Relaxed structures from a DFT study of BF3 adsorbed on chlorinated monoclinic HfO2(-111), with 2.3 terminal Cl and 6.9 bridging Cl per nm²

They can include metastable forms and reference structures, such as a clean host or a free molecule. Learned potentials proposed many of the starting structures, and made any amorphous part.

A slab (BCl24F3Hf36O60), relaxed in r2SCAN+rVV10 with the first 42 atoms held:
124
Lattice="11.8704 0 0 -4.9449 11.0328 0 0 0 28" pbc="T T F"
Cl 4.511 2.11 5
Cl -1.092 5.788 5.001
Cl 5.171 9.465 5
Cl -0.351 2.509 5.469
Cl 5.913 6.187 5.468
Cl 0.31 9.863 5.469
Cl 7.944 3.608 5.684
Cl 2.34 7.286 5.684
Cl -3.265 10.963 5.684
Cl 7.888 0.628 5.99
Cl 2.283 4.305 5.99
Cl -3.322 7.982 5.99
O 10.39 0.469 7.192
Hf 9.594 2.335 7.177
O 4.785 4.146 7.191
Hf 3.989 6.012 7.177
O -0.821 7.824 7.192
Hf -1.616 9.69 7.177
Hf 3.752 2.41 7.281
Hf -1.853 6.087 7.281
Hf 4.412 9.765 7.281
O 4.139 0.48 7.472
O -1.466 4.158 7.473
O 4.799 7.835 7.473
Hf 6.124 0.074 7.667
Hf 0.519 3.752 7.667
Hf 6.784 7.429 7.666
O 1.78 2.051 7.759
O 8.045 5.729 7.76
O 2.44 9.406 7.759
Hf 0.452 0.42 7.875
Hf 6.717 4.098 7.874
Hf 1.112 7.775 7.874
O 5.896 2.092 8.122
O 0.29 5.77 8.122
O 6.556 9.447 8.122
O -0.585 2.196 8.509
O 5.681 5.873 8.509
O 0.076 9.551 8.509
O 8.383 2.891 8.671
O 2.777 6.569 8.671
O -2.828 10.246 8.671
O 3.761 2.921 9.389
O -1.846 6.6 9.388
O 4.42 10.276 9.387
O 6.624 0.19 9.747
O 1.02 3.868 9.747
O 7.283 7.545 9.748
O 0.229 0.289 9.985
O 6.494 3.966 9.985
O 0.89 7.644 9.986
Hf 5.441 2.03 10.281
Hf -0.168 5.712 10.284
Hf 6.099 9.387 10.283
O 4.192 0.41 10.449
O -1.413 4.087 10.449
O 4.851 7.763 10.451
Hf -0.273 2.315 10.623
Hf 5.992 5.992 10.623
Hf 0.387 9.671 10.625
Hf 8.528 3.479 10.666
Hf 2.922 7.154 10.668
Hf -2.683 10.833 10.667
O 9.672 1.692 10.828
O 4.067 5.366 10.832
O -1.538 9.048 10.828
Hf 8.431 0.061 10.981
Hf 2.82 3.738 10.979
Hf -2.781 7.419 10.981
O 1.754 1.821 11.295
O 8.02 5.499 11.294
O 2.414 9.174 11.298
O 7.239 1.909 11.513
O 1.632 5.585 11.517
O -3.97 9.265 11.514
O 4.495 2.836 11.886
O -1.109 6.522 11.883
O 5.157 10.197 11.881
O -0.121 2.908 12.642
O 6.139 6.58 12.643
O 0.535 10.264 12.645
O 8.848 3.588 12.748
O 3.24 7.259 12.751
O -2.363 10.947 12.751
O 7.977 0.002 13.143
O 2.374 3.678 13.144
O -3.236 7.357 13.145
Hf 1.545 1.676 13.415
Hf 7.815 5.357 13.412
Hf 2.205 9.034 13.415
O 0.206 0.059 13.501
O 6.473 3.74 13.496
O 0.868 7.414 13.508
Hf 7.736 2.024 13.566
Hf 2.126 5.7 13.571
Hf -3.478 9.379 13.572
O 9.72 1.624 13.805
O 4.11 5.295 13.825
O -1.492 8.978 13.8
Hf 4.503 3.363 13.973
Hf -1.105 7.049 13.992
Hf 5.159 10.725 13.99
O 3.456 1.631 14.14
Hf -1.351 3.444 14.138
O -2.138 5.307 14.113
Hf 4.911 7.121 14.138
O 4.123 8.984 14.108
Hf -0.696 10.799 14.144
Cl 5.988 1.477 15.25
Cl 0.383 5.145 15.268
Cl 6.638 8.82 15.261
Cl 0.315 2.168 15.606
Cl 6.582 5.845 15.605
Cl 0.972 9.532 15.608
Cl 8.589 3.261 15.806
Cl 2.982 6.947 15.81
Cl -2.647 10.596 15.791
Cl 3.795 3.69 16.3
Cl -1.822 7.346 16.285
Cl 4.437 11.021 16.281
F 4.407 0.895 17.803
F 2.336 1.685 18.324
B 3.643 1.771 18.433
F 4.187 2.622 19.269

A slab (BCl24F3Hf36O60), relaxed in r2SCAN+rVV10 with the first 42 atoms held:
124
Lattice="11.8704 0 0 -4.9449 11.0328 0 0 0 28" pbc="T T F"
Cl 4.511 2.11 5
Cl -1.092 5.788 5.001
Cl 5.171 9.465 5
Cl -0.351 2.509 5.469
Cl 5.913 6.187 5.468
Cl 0.31 9.863 5.469
Cl 7.944 3.608 5.684
Cl 2.34 7.286 5.684
Cl -3.265 10.963 5.684
Cl 7.888 0.628 5.99
Cl 2.283 4.305 5.99
Cl -3.322 7.982 5.99
O 10.39 0.469 7.192
Hf 9.594 2.335 7.177
O 4.785 4.146 7.191
Hf 3.989 6.012 7.177
O -0.821 7.824 7.192
Hf -1.616 9.69 7.177
Hf 3.752 2.41 7.281
Hf -1.853 6.087 7.281
Hf 4.412 9.765 7.281
O 4.139 0.48 7.472
O -1.466 4.158 7.473
O 4.799 7.835 7.473
Hf 6.124 0.074 7.667
Hf 0.519 3.752 7.667
Hf 6.784 7.429 7.666
O 1.78 2.051 7.759
O 8.045 5.729 7.76
O 2.44 9.406 7.759
Hf 0.452 0.42 7.875
Hf 6.717 4.098 7.874
Hf 1.112 7.775 7.874
O 5.896 2.092 8.122
O 0.29 5.77 8.122
O 6.556 9.447 8.122
O -0.585 2.196 8.509
O 5.681 5.873 8.509
O 0.076 9.551 8.509
O 8.383 2.891 8.671
O 2.777 6.569 8.671
O -2.828 10.246 8.671
O 3.761 2.921 9.389
O -1.846 6.6 9.388
O 4.419 10.276 9.387
O 6.624 0.19 9.747
O 1.02 3.868 9.747
O 7.283 7.545 9.748
O 0.229 0.289 9.985
O 6.494 3.966 9.985
O 0.89 7.644 9.986
Hf 5.441 2.03 10.281
Hf -0.168 5.711 10.284
Hf 6.099 9.387 10.283
O 4.192 0.41 10.449
O -1.413 4.087 10.449
O 4.851 7.763 10.451
Hf -0.273 2.315 10.623
Hf 5.992 5.992 10.623
Hf 0.387 9.671 10.625
Hf 8.528 3.479 10.666
Hf 2.922 7.154 10.668
Hf -2.683 10.833 10.667
O 9.672 1.692 10.829
O 4.066 5.366 10.832
O -1.538 9.048 10.828
Hf 8.43 0.061 10.981
Hf 2.82 3.738 10.979
Hf -2.781 7.418 10.981
O 1.754 1.821 11.295
O 8.02 5.499 11.294
O 2.414 9.174 11.298
O 7.239 1.909 11.514
O 1.631 5.585 11.517
O -3.97 9.265 11.514
O 4.495 2.836 11.887
O -1.109 6.522 11.883
O 5.157 10.198 11.881
O -0.121 2.908 12.642
O 6.139 6.58 12.643
O 0.535 10.264 12.645
O 8.848 3.588 12.748
O 3.24 7.259 12.751
O -2.363 10.947 12.751
O 7.976 0.002 13.143
O 2.374 3.677 13.144
O -3.237 7.357 13.145
Hf 1.545 1.676 13.415
Hf 7.815 5.357 13.412
Hf 2.205 9.034 13.415
O 0.206 0.059 13.501
O 6.473 3.74 13.496
O 0.868 7.414 13.508
Hf 7.736 2.024 13.567
Hf 2.126 5.7 13.571
Hf -3.478 9.379 13.572
O 9.72 1.624 13.804
O 4.109 5.296 13.825
O -1.492 8.978 13.8
Hf 4.503 3.364 13.972
Hf -1.105 7.048 13.992
Hf 5.159 10.725 13.99
O 3.456 1.631 14.139
Hf -1.351 3.444 14.137
O -2.139 5.307 14.113
Hf 4.911 7.121 14.138
O 4.123 8.984 14.108
Hf -0.695 10.798 14.144
Cl 5.987 1.478 15.25
Cl 0.383 5.145 15.268
Cl 6.638 8.82 15.262
Cl 0.314 2.167 15.607
Cl 6.582 5.845 15.605
Cl 0.971 9.532 15.609
Cl 8.589 3.261 15.806
Cl 2.981 6.947 15.81
Cl -2.647 10.595 15.791
Cl 3.792 3.69 16.298
Cl -1.821 7.345 16.285
Cl 4.434 11.021 16.281
F 4.392 0.896 17.799
F 2.328 1.694 18.333
B 3.635 1.774 18.436
F 4.189 2.621 19.269

A slab (BCl24F3Hf36O60), relaxed in r2SCAN+rVV10 with the first 42 atoms held:
124
Lattice="11.8704 0 0 -4.9449 11.0328 0 0 0 28" pbc="T T F"
Cl 4.511 2.11 5
Cl -1.092 5.788 5.001
Cl 5.171 9.465 5
Cl -0.351 2.509 5.469
Cl 5.913 6.187 5.468
Cl 0.31 9.863 5.469
Cl 7.944 3.608 5.684
Cl 2.34 7.286 5.684
Cl -3.265 10.963 5.684
Cl 7.888 0.628 5.99
Cl 2.283 4.305 5.99
Cl -3.322 7.982 5.99
O 10.39 0.469 7.192
Hf 9.594 2.335 7.177
O 4.785 4.146 7.191
Hf 3.989 6.012 7.177
O -0.821 7.824 7.192
Hf -1.616 9.69 7.177
Hf 3.752 2.41 7.281
Hf -1.853 6.087 7.281
Hf 4.412 9.765 7.281
O 4.139 0.48 7.472
O -1.466 4.158 7.473
O 4.799 7.835 7.473
Hf 6.124 0.074 7.667
Hf 0.519 3.752 7.667
Hf 6.784 7.429 7.666
O 1.78 2.051 7.759
O 8.045 5.729 7.76
O 2.44 9.406 7.759
Hf 0.452 0.42 7.875
Hf 6.717 4.098 7.874
Hf 1.112 7.775 7.874
O 5.896 2.092 8.122
O 0.29 5.77 8.122
O 6.556 9.447 8.122
O -0.585 2.196 8.509
O 5.681 5.873 8.509
O 0.076 9.551 8.509
O 8.383 2.891 8.671
O 2.777 6.569 8.671
O -2.828 10.246 8.671
O 3.763 2.921 9.384
O -1.848 6.602 9.388
O 4.42 10.275 9.39
O 6.625 0.191 9.744
O 1.019 3.868 9.745
O 7.282 7.545 9.75
O 0.227 0.287 9.986
O 6.493 3.964 9.987
O 0.89 7.647 9.985
Hf 5.45 2.023 10.268
Hf -0.173 5.715 10.283
Hf 6.1 9.385 10.287
O 4.193 0.411 10.445
O -1.413 4.086 10.449
O 4.85 7.761 10.449
Hf -0.276 2.313 10.624
Hf 5.992 5.992 10.626
Hf 0.384 9.674 10.629
Hf 8.528 3.477 10.671
Hf 2.922 7.156 10.667
Hf -2.683 10.834 10.669
O 9.673 1.688 10.829
O 4.065 5.362 10.829
O -1.537 9.05 10.829
Hf 8.432 0.059 10.984
Hf 2.808 3.739 10.963
Hf -2.782 7.42 10.985
O 1.754 1.82 11.29
O 8.023 5.498 11.295
O 2.41 9.178 11.299
O 7.24 1.903 11.515
O 1.63 5.589 11.51
O -3.967 9.268 11.516
O 4.49 2.824 11.873
O -1.105 6.527 11.882
O 5.151 10.185 11.888
O -0.12 2.904 12.641
O 6.141 6.581 12.642
O 8.855 3.582 12.75
O 0.531 10.277 12.65
O 3.24 7.265 12.751
O -2.357 10.957 12.757
O 2.373 3.676 13.13
O -3.232 7.357 13.148
O 7.979 0.002 13.153
Hf 1.541 1.675 13.417
Hf 7.82 5.358 13.413
Hf 2.203 9.041 13.413
O 0.205 0.052 13.507
O 6.481 3.735 13.46
O 0.875 7.418 13.518
Hf 7.744 2.021 13.577
Hf 2.127 5.701 13.562
Hf -3.472 9.379 13.58
O 9.728 1.617 13.806
O 4.111 5.284 13.795
O -1.481 8.982 13.796
Hf 4.515 3.354 13.894
Hf -1.1 7.05 13.998
Hf 5.157 10.715 14.002
Hf -1.346 3.441 14.143
O -2.131 5.306 14.107
Hf 4.906 7.112 14.143
O 4.105 8.976 14.143
O 3.441 1.649 14.177
Hf -0.7 10.809 14.162
Cl 5.963 1.527 15.267
Cl 0.393 5.135 15.261
Cl 6.638 8.799 15.257
Cl 0.332 2.167 15.608
Cl 6.561 5.812 15.596
Cl 0.997 9.552 15.61
Cl 8.586 3.263 15.798
F 3.939 3.723 15.838
Cl 3.009 6.852 15.831
Cl -2.651 10.566 15.791
Cl 9.402 0.001 16.289
Cl -1.807 7.34 16.284
F 3.552 1.882 17.227
B 3.667 3.222 17.383
F 2.531 3.872 17.681
Cl 5.159 3.756 18.263
